Relaxed structures: monolayer MoSSe (S side down) on Mg(10-10)

The learned potential PET-MAD placed the sheet on the contact. DFT then relaxed the sheet and the contact's outer planes.

The sheet on a slab of the contact (Mg40Mo9S9Se9), relaxed in r2SCAN+rVV10:
67
Lattice="3.2367 0 0 -1.6183 25.2272 0 0 0 28.6334" pbc="T T F"
Mg -0.162 2.523 6.931
Mg -0.485 7.568 6.931
Mg -0.809 12.614 6.931
Mg -1.133 17.659 6.931
Mg -1.456 22.704 6.931
Mg 1.618 0 7.718
Mg 1.295 5.045 7.718
Mg 0.971 10.091 7.718
Mg 0.647 15.136 7.718
Mg 0.324 20.182 7.718
Mg 1.456 2.523 9.654
Mg 1.133 7.568 9.654
Mg 0.809 12.614 9.654
Mg 0.485 17.659 9.654
Mg 0.162 22.704 9.654
Mg 0 0 10.477
Mg -0.324 5.045 10.477
Mg -0.647 10.091 10.477
Mg -0.971 15.136 10.477
Mg -1.295 20.182 10.477
Mg -0.162 2.523 12.403
Mg -0.485 7.568 12.403
Mg -0.809 12.614 12.403
Mg -1.133 17.659 12.403
Mg -1.456 22.704 12.403
Mg 1.618 0 13.27
Mg 1.295 5.045 13.27
Mg 0.971 10.091 13.27
Mg 0.647 15.136 13.27
Mg 0.324 20.182 13.27
Mg 1.489 2.57 15.07
Mg 1.097 7.521 15.075
Mg 0.756 12.561 15.177
Mg 0.477 17.663 15.208
Mg 0.201 22.763 15.177
Mg 0.031 0.087 15.974
Mg 2.553 10.006 15.98
Mg 2.239 15.097 15.954
Mg -1.282 20.228 15.951
Mg -0.315 5.041 16.124
S 0.424 0.829 18.408
S 2.056 3.676 18.357
S 0.434 6.47 18.35
S 2.076 9.311 18.417
S 0.457 12.099 18.424
S 0.427 23.264 18.422
S 2.073 14.895 18.496
S 0.444 17.68 18.468
S -1.185 20.463 18.491
Mo 2.048 1.807 19.922
Mo 0.442 4.604 19.917
Mo 2.06 7.393 19.913
Mo 0.46 10.236 19.965
Mo 2.075 12.989 19.994
Mo 0.453 15.838 20.025
Mo -1.176 18.586 20.024
Mo 0.433 21.436 20.003
Mo -1.19 24.192 19.969
Se 0.428 0.879 21.624
Se 2.057 3.677 21.617
Se 0.441 6.468 21.611
Se 2.074 9.253 21.636
Se 0.457 12.063 21.693
Se 2.072 14.863 21.702
Se 0.444 17.683 21.735
Se -1.184 20.49 21.698
Se 0.429 23.306 21.689

The sheet on a slab of the contact (Mg50Mo9S9Se9), relaxed in r2SCAN+rVV10:
77
Lattice="3.2367 0 0 -1.6183 25.2272 0 0 0 31.4018" pbc="T T F"
Mg 1.456 2.523 7.007
Mg 1.133 7.568 7.007
Mg 0.809 12.614 7.007
Mg 0.485 17.659 7.007
Mg 0.162 22.704 7.007
Mg 0 0 7.766
Mg -0.324 5.045 7.766
Mg -0.647 10.091 7.766
Mg -0.971 15.136 7.766
Mg -1.295 20.182 7.766
Mg -0.162 2.523 9.706
Mg -0.485 7.568 9.706
Mg -0.809 12.614 9.706
Mg -1.133 17.659 9.706
Mg -1.456 22.704 9.706
Mg 1.618 0 10.523
Mg 1.295 5.045 10.523
Mg 0.971 10.091 10.523
Mg 0.647 15.136 10.523
Mg 0.324 20.182 10.523
Mg 1.456 2.523 12.435
Mg 1.133 7.568 12.435
Mg 0.809 12.614 12.435
Mg 0.485 17.659 12.435
Mg 0.162 22.704 12.435
Mg 0 0 13.274
Mg -0.324 5.045 13.274
Mg -0.647 10.091 13.274
Mg -0.971 15.136 13.274
Mg -1.295 20.182 13.274
Mg -0.162 2.523 15.16
Mg -0.485 7.568 15.16
Mg -0.809 12.614 15.16
Mg -1.133 17.659 15.16
Mg -1.456 22.704 15.16
Mg 1.618 0 16.044
Mg 1.295 5.045 16.044
Mg 0.971 10.091 16.044
Mg 0.647 15.136 16.044
Mg 0.324 20.182 16.044
Mg 0.147 22.692 17.829
Mg 1.401 2.468 17.902
Mg 0.524 17.713 17.873
Mg 1.101 7.547 17.974
Mg 0.83 12.654 17.965
Mg 2.877 4.982 18.7
Mg 2.584 10.104 18.693
Mg -0.947 15.213 18.698
Mg -1.284 20.204 18.823
Mg 1.599 25.176 18.783
S 0.954 1.783 21.126
S 0.941 18.586 21.101
S -0.682 21.379 21.104
S 0.955 24.225 21.126
S 2.581 4.598 21.205
S 0.956 7.385 21.191
S 2.566 10.171 21.235
S 0.939 12.963 21.175
S -0.684 15.752 21.176
Mo 0.944 22.326 22.645
Mo 2.577 2.685 22.695
Mo 0.962 5.533 22.739
Mo 0.946 11.133 22.75
Mo -0.679 13.881 22.724
Mo 0.938 16.736 22.682
Mo -0.675 19.506 22.662
Mo -0.659 25.148 22.68
Mo 2.573 8.282 22.751
Se -0.677 21.392 24.342
Se 0.957 1.76 24.395
Se 2.579 4.551 24.412
Se 2.566 10.175 24.439
Se 0.94 12.995 24.444
Se -0.681 15.798 24.381
Se 0.941 18.603 24.374
Se 0.955 24.185 24.362
Se 0.956 7.369 24.458
